Relaxed structures: Fm-3m KF(100) on P63mc GaN(11-20)

2 cells of KF(100) on 1 of GaN(11-20), with [010] along [0001]; the film is strained by +4.5% and −1.8% in the plane and −0.2% along its normal. The learned potential PET-MAD placed the film on the substrate, for up to three pairs of terminations. DFT then relaxed up to 6 Å on each side of the interface, with the rest of the substrate held and the rest of the film rigid, and the same atoms of each slab alone.

The interface (14 F, 24 Ga, 14 K and 24 N atoms), relaxed in r2SCAN+rVV10:
76
Lattice="5.1828 0 0 0 5.512 0 0 0 50.4" pbc="T T F"
N 3.25 0.934 7.399
N 0.658 4.575 7.4
Ga 5.057 0.725 7.628
Ga 2.465 4.783 7.626
Ga 2.592 1.857 8.948
Ga 5.181 3.653 8.947
N 0.642 1.835 8.986
N 3.233 3.675 8.986
N 3.223 0.927 10.576
Ga 5.177 0.911 10.604
N 0.632 4.583 10.575
Ga 2.586 4.6 10.603
N 0.639 1.837 12.171
Ga 2.591 1.837 12.171
Ga 0 3.675 12.171
N 3.23 3.675 12.171
Ga 0 0.919 13.762
N 3.23 0.919 13.762
N 0.639 4.593 13.762
Ga 2.591 4.593 13.762
N 0.639 1.837 15.353
Ga 2.591 1.837 15.353
Ga 0 3.675 15.353
N 3.23 3.675 15.353
Ga 0 0.919 16.944
N 3.23 0.919 16.944
N 0.639 4.593 16.944
Ga 2.591 4.593 16.944
N 0.639 1.837 18.535
Ga 2.591 1.837 18.535
Ga 0 3.675 18.535
N 3.23 3.675 18.535
N 3.23 0.917 20.126
Ga 5.182 0.919 20.122
N 0.639 4.596 20.126
Ga 2.591 4.593 20.122
N 0.639 1.836 21.7
Ga 2.59 1.839 21.709
N 3.23 3.676 21.7
Ga 5.181 3.672 21.708
Ga 0.005 0.919 23.314
N 3.24 0.904 23.322
N 0.648 4.608 23.321
Ga 2.596 4.593 23.314
N 0.661 1.849 24.832
Ga 2.508 1.954 24.761
Ga 5.1 3.559 24.762
N 3.253 3.663 24.832
F 2.794 1.423 26.938
F 0.203 4.093 26.934
K 0.151 1.23 27.221
K 2.743 4.287 27.22
F 0.207 1.367 29.842
K 2.795 1.413 29.768
K 0.204 4.11 29.768
F 2.798 4.157 29.842
K 0.208 1.385 32.43
F 2.799 1.385 32.43
F 0.208 4.141 32.43
K 2.799 4.141 32.43
F 0.208 1.385 35.064
K 2.799 1.385 35.064
K 0.208 4.141 35.064
F 2.799 4.141 35.064
K 0.208 1.385 37.698
F 2.799 1.385 37.698
F 0.208 4.141 37.698
K 2.799 4.141 37.698
F 0.211 1.385 40.345
K 2.807 1.393 40.335
K 0.216 4.149 40.335
F 2.802 4.141 40.345
F 2.797 1.382 42.949
F 0.206 4.138 42.949
K 0.207 1.385 42.97
K 2.798 4.141 42.97

The strained slab of Fm-3m KF(100) alone (14 F and 14 K atoms), relaxed in r2SCAN+rVV10:
28
Lattice="5.1828 0 0 0 5.512 0 0 0 30.24" pbc="T T F"
K 0.224 1.39 7.214
F 2.815 1.389 7.232
F 0.224 4.145 7.232
K 2.816 4.146 7.214
F 0.224 1.39 9.845
F 2.815 4.146 9.845
K 2.816 1.39 9.853
K 0.225 4.146 9.853
K 0.225 1.39 12.486
F 2.816 1.39 12.486
F 0.225 4.146 12.486
K 2.816 4.146 12.486
F 0.225 1.39 15.12
K 2.816 1.39 15.12
K 0.225 4.146 15.12
F 2.816 4.146 15.12
K 0.225 1.39 17.754
F 2.816 1.39 17.754
F 0.225 4.146 17.754
K 2.816 4.146 17.754
F 0.228 1.39 20.401
K 2.825 1.398 20.39
F 2.819 4.146 20.401
K 0.234 4.154 20.39
K 0.224 1.39 23.026
F 2.815 1.387 23.005
F 0.223 4.143 23.005
K 2.816 4.146 23.026
